Relaxed surfaces of LaNiIr (Imma)

Miller indices refer to the conventional cell with roughly a = 5.2 Å, b = 5.5 Å, c = 7.5 Å. A slab's termination, or an adsorbate's site, needn't be the most stable one. Unless it was free, the lattice is the bulk crystal's, which may come from another functional.

A (101) slab (16 Ir, 16 La and 16 Ni atoms), relaxed in r2SCAN:
48
Lattice="5.2934 0 0 -0.3996 9.3878 0 0 0 32.6409" pbc="T T F"
Ni -0.03 1.609 8.092
La 2.534 0.317 8.219
La 0.073 4.481 8.323
Ir 4.891 9.321 9.92
Ni 1.241 2.365 10.027
Ir 3.836 2.38 9.97
Ir 2.431 4.688 9.965
Ir 1.007 7.009 9.962
Ni 3.655 7.012 9.983
La 2.26 9.323 11.504
La 5.023 4.721 11.568
Ni 4.953 7.806 12.05
Ni 2.491 3.127 12.093
La -0.054 1.551 12.573
La 2.345 6.256 12.611
Ir 2.55 1.542 14.187
Ir 1.118 3.887 14.212
Ni 3.761 3.887 14.207
Ir 4.979 6.235 14.209
Ni 0.919 8.58 14.18
Ir 3.566 8.58 14.18
La 5.155 1.527 15.784
La 2.308 6.208 15.808
Ni 5.032 4.66 16.337
Ni 2.187 9.348 16.303
La 4.911 7.8 16.833
La 2.464 3.093 16.856
Ir 1.207 0.733 18.428
Ni 3.857 0.733 18.434
Ir 2.24 7.773 18.432
Ir 5.068 3.078 18.454
Ni 1.006 5.427 18.461
Ir 3.653 5.428 18.461
La 4.874 7.752 20.03
La 2.379 3.069 20.068
Ni 5.127 1.493 20.547
Ni 2.266 6.202 20.591
La 4.959 4.685 21.137
La 2.196 9.287 21.073
Ni 1.084 2.255 22.614
Ir 3.782 2.24 22.67
Ir 2.328 4.687 22.721
Ir 0.919 6.999 22.679
Ni 3.564 6.996 22.658
Ir 4.788 9.32 22.676
La 2.252 0.139 24.318
La 5.085 4.303 24.422
Ni 2.355 3.011 24.548

A (101) slab (8 Ir, 8 La and 8 Ni atoms), relaxed in r2SCAN with the first 12 atoms held:
24
Lattice="5.2934 0 0 -2.4469 4.6939 0 0 0 32.1236" pbc="T T F"
Ni 1.377 0.77 12.07
La 1.498 3.907 12.587
Ni 0.107 1.54 14.195
Ir 2.754 1.54 14.195
Ir -1.116 3.887 14.195
La 1.563 3.867 15.803
Ni -1.162 2.31 16.32
La 1.406 0.753 16.838
Ir 4.085 0.733 18.446
Ir 0.214 3.08 18.446
Ni 2.861 3.08 18.446
La 1.47 0.713 20.053
Ni 1.54 3.881 8.096
La -1.177 2.319 8.204
Ir 0.069 0.003 9.937
Ir 1.452 2.285 9.937
Ni 0.214 4.685 9.97
La -1.201 2.333 11.541
Ni 1.576 3.859 20.589
La -1.168 2.313 21.074
Ni 2.638 0.005 22.65
Ir -0.036 0.071 22.71
Ir 1.343 2.346 22.71
La 3.63 2.614 24.248

A (110) slab (16 Ir, 16 La and 16 Ni atoms), relaxed in r2SCAN:
48
Lattice="7.4203 0 0 0 7.5512 0 0 0 30.7178" pbc="T T F"
La 2.465 3.29 8.157
La 7.239 5.86 8.473
Ni 1.949 0.112 8.942
Ir 0.163 2.162 8.894
Ir 3.677 5.75 8.923
Ni 5.613 3.859 8.95
La 4.784 0.888 9.569
Ir 7.401 0.037 10.635
Ni 2.007 1.834 10.724
Ir 3.814 3.674 10.72
Ni 5.566 5.684 10.733
La 6.824 3.043 11.42
La 2.636 6.368 11.44
Ir 3.83 1.705 12.482
Ni 5.578 7.479 12.517
Ni 1.988 3.624 12.612
Ir 0.033 5.615 12.582
La 0.944 0.786 13.465
La 4.704 4.565 13.478
Ni 5.617 1.676 14.4
Ir 0.07 3.57 14.441
Ni 1.913 5.453 14.443
Ir 3.744 7.334 14.398
La 2.855 2.532 15.333
La 6.565 6.369 15.385
Ir 0.034 1.567 16.32
Ni 5.623 3.447 16.275
Ir 3.78 5.33 16.276
Ni 1.907 7.225 16.318
La 0.994 4.336 17.24
La 4.654 0.564 17.253
Ir 3.743 3.286 18.135
Ni 5.698 5.277 18.106
Ni 1.868 1.422 18.201
Ir 0.12 7.196 18.236
La 6.346 2.533 19.278
La 3.114 5.858 19.298
Ni 1.856 3.217 19.985
Ir 0.104 5.227 19.997
Ni 5.717 7.067 19.993
Ir 3.691 1.313 20.083
La 1.074 0.462 21.149
Ni 5.659 1.238 21.776
Ir 7.388 3.151 21.794
Ni 1.903 5.042 21.768
Ir 3.873 6.739 21.824
La 3.529 3.04 22.245
La 6.176 5.611 22.561

A (001) slab (16 Ir, 16 La and 16 Ni atoms), relaxed in r2SCAN:
48
Lattice="5.185 0 0 0 10.9791 0 0 0 30.4805" pbc="T T F"
Ni 1.344 1.372 8.144
Ni 3.841 1.372 8.144
La 2.593 4.03 8.519
La 2.593 9.694 8.519
Ir 0 2.818 9.714
Ir 0 5.542 9.737
Ir 0 8.182 9.737
Ir 0 10.906 9.714
La 2.593 6.862 10.559
La 2.593 1.372 10.671
Ni 1.324 4.143 11.474
Ni 3.861 4.143 11.474
Ni 1.324 9.581 11.474
Ni 3.861 9.581 11.474
La 0 1.372 12.501
La 0 6.862 12.487
Ir 2.593 2.766 13.407
Ir 2.593 5.494 13.384
Ir 2.593 8.23 13.384
Ir 2.593 10.958 13.407
La 0 4.125 14.287
La 0 9.599 14.287
Ni 1.294 1.372 15.24
Ni 3.891 1.372 15.24
Ni 1.299 6.862 15.24
Ni 3.887 6.862 15.24
La 2.593 4.109 16.193
La 2.593 9.614 16.193
Ir 0 0.004 17.096
Ir 0 2.741 17.096
Ir 0 5.469 17.074
Ir 0 8.255 17.074
La 2.593 1.372 17.994
La 2.593 6.862 17.98
Ni 1.269 4.092 19.006
Ni 3.916 4.092 19.006
Ni 1.269 9.632 19.006
Ni 3.916 9.632 19.006
La 0 6.862 19.81
La 0 1.372 19.921
Ir 2.593 0.052 20.744
Ir 2.593 2.692 20.744
Ir 2.593 5.416 20.767
Ir 2.593 8.308 20.767
La 0 4.204 21.961
La 0 9.52 21.961
Ni 1.248 6.862 22.336
Ni 3.937 6.862 22.336

A (011) slab (16 Ir, 16 La and 16 Ni atoms), relaxed in r2SCAN:
48
Lattice="5.185 0 0 0 9.2302 0 0 0 33.2926" pbc="T T F"
La 2.593 8.522 7.909
Ir 0 0.123 8.061
La 0 2.821 8.332
Ir 0 7.521 9.998
Ir 2.593 2.983 10.066
Ni 1.279 5.18 10.101
Ni 3.906 5.18 10.101
Ni 1.304 0.694 10.162
Ni 3.881 0.694 10.162
La 2.593 7.474 11.393
La 0 2.92 11.729
Ir 0 5.967 12.227
Ir 2.593 1.363 12.279
La 0 8.971 12.775
La 2.593 4.468 12.857
Ni 1.307 6.657 14.402
Ni 3.878 6.657 14.402
Ir 2.593 8.942 14.396
Ni 1.302 2.026 14.469
Ni 3.883 2.026 14.469
Ir 0 4.33 14.46
La 2.593 4.22 16.129
La 0 8.882 16.06
Ir 2.593 7.318 16.62
Ir 0 2.698 16.672
La 2.593 1.134 17.233
La 0 5.796 17.163
Ir 2.593 5.686 18.832
Ni 1.29 7.99 18.824
Ni 3.895 7.99 18.824
Ir 0 1.074 18.897
Ni 1.285 3.359 18.89
Ni 3.9 3.359 18.89
La 0 5.548 20.436
La 2.593 1.045 20.517
Ir 0 8.653 21.014
Ir 2.593 4.049 21.065
La 2.593 7.096 21.564
La 0 2.542 21.9
Ni 1.289 0.091 23.13
Ni 3.896 0.091 23.13
Ni 1.314 4.836 23.192
Ni 3.871 4.836 23.192
Ir 0 7.033 23.226
Ir 2.593 2.495 23.294
La 2.593 7.195 24.961
Ir 2.593 0.663 25.231
La 0 1.494 25.384

A (013) slab (20 Ir, 20 La and 20 Ni atoms), relaxed in r2SCAN:
60
Lattice="9.3963 0 0 -2.8612 9.9676 0 0 0 26.9154" pbc="T T F"
La 0.519 8.021 7.895
Ir 2.476 0.573 8.155
La 6.915 1.946 8.473
La 6.06 7.147 8.659
La 0.947 3.03 8.948
Ir 0.08 0.101 9.064
Ni 4.774 0.063 9.124
Ni 3.953 2.448 9.132
Ir -1.431 5.035 9.106
Ni 2.741 7.514 9.103
Ni 3.36 5.105 9.154
Ir 4.212 9.371 9.994
Ir 5.572 4.237 10.079
La 0.683 5.822 10.744
La 2.268 0.44 10.921
Ni 8.574 1.162 11.178
Ir 3.071 3.626 11.19
Ni 7.824 3.558 11.19
Ni 6.385 8.571 11.239
Ni 7.044 6.085 11.272
Ir 1.749 8.557 11.257
La 5.438 1.57 11.508
La 3.96 6.542 11.473
Ir 0.746 2.945 12.205
Ir -0.699 7.849 12.375
La 5.414 4.286 13.21
La 4.041 9.238 13.158
Ni 3.017 2.246 13.416
Ir 7.79 2.225 13.443
Ni 2.327 4.714 13.458
Ni 1.638 7.181 13.499
Ir 6.26 7.203 13.472
Ni 0.897 9.698 13.458
La -0.76 5.142 13.705
La 0.613 0.19 13.758
Ir 5.353 1.579 14.541
Ir 3.908 6.483 14.71
La 0.694 2.886 15.442
La -0.784 7.857 15.407
Ni 7.007 3.343 15.644
Ir 2.905 0.871 15.658
Ni 7.666 0.856 15.676
Ir 1.583 5.802 15.726
Ni 6.226 5.87 15.726
Ni 5.477 8.265 15.737
La 2.386 8.988 15.994
La 3.971 3.606 16.172
Ir -0.918 5.19 16.836
Ir 0.442 0.057 16.922
Ni 1.913 1.914 17.812
Ni 1.294 4.322 17.762
Ir 6.085 4.392 17.809
Ni 0.701 6.98 17.783
Ni -0.12 9.364 17.791
Ir 4.574 9.326 17.852
La 3.707 6.397 17.967
La 7.99 2.28 18.256
La 7.135 7.482 18.443
Ir 2.178 8.855 18.761
La 4.135 1.406 19.02

A (112) slab (20 Ir, 20 La and 20 Ni atoms), relaxed in r2SCAN:
60
Lattice="5.2934 0 0 -0.6141 15.0898 0 0 0 28.8958" pbc="T T F"
La 0.028 2.984 7.9
La 2.109 8.99 8.06
Ni 3.741 5.889 8.29
Ir 1.046 5.952 8.286
Ni 0.045 0.307 9.208
Ir 2.443 3.923 9.233
La 2.063 14.725 9.166
Ni -0.312 7.709 9.385
Ir 2.072 11.484 9.395
La 4.757 12.265 9.867
Ir 3.913 2.053 10.38
Ni 1.254 2.046 10.46
Ir 3.559 9.48 10.531
Ni 0.912 9.469 10.617
La 5.056 4.818 10.702
La 2.367 6.754 10.661
Ir -0.574 14.988 11.656
Ni 2.497 3.809 11.884
Ni 2.2 11.292 11.865
Ir 4.978 7.612 11.987
La 2.685 0.666 12.758
Ir 0.8 13.102 12.946
La -0.424 10.471 13.039
Ni 3.48 13.106 12.978
La -0.018 2.66 13.159
Ir 1.136 5.667 13.295
Ni 3.733 5.663 13.285
La 2.304 8.489 13.327
Ni -0.554 14.897 14.308
Ir 2.539 3.667 14.448
Ir 2.232 11.212 14.448
Ni -0.274 7.526 14.588
Ni 1.346 1.671 15.611
Ir 3.943 1.666 15.601
La 2.16 13.934 15.569
La 5.097 4.674 15.737
Ni 0.985 9.317 15.918
Ir 3.664 9.321 15.95
La -0.405 11.952 15.857
La 2.394 6.667 16.137
Ir -0.514 14.811 16.909
Ni 2.582 3.524 17.012
Ni 2.265 11.131 17.03
Ir -0.255 7.435 17.24
La 2.712 0.579 18.235
La 0.023 2.516 18.194
Ni 3.553 12.954 18.279
Ni 3.825 5.288 18.436
Ir 0.906 12.943 18.365
Ir 1.166 5.28 18.515
La -0.292 10.159 19.029
Ir 2.393 10.939 19.501
Ni -0.516 14.714 19.511
Ir 2.636 3.41 19.663
Ni -0.26 7.026 19.688
La 2.401 7.698 19.73
Ni 1.338 1.444 20.606
Ir 4.033 1.381 20.61
La 2.356 13.433 20.836
La 5.05 4.349 20.996
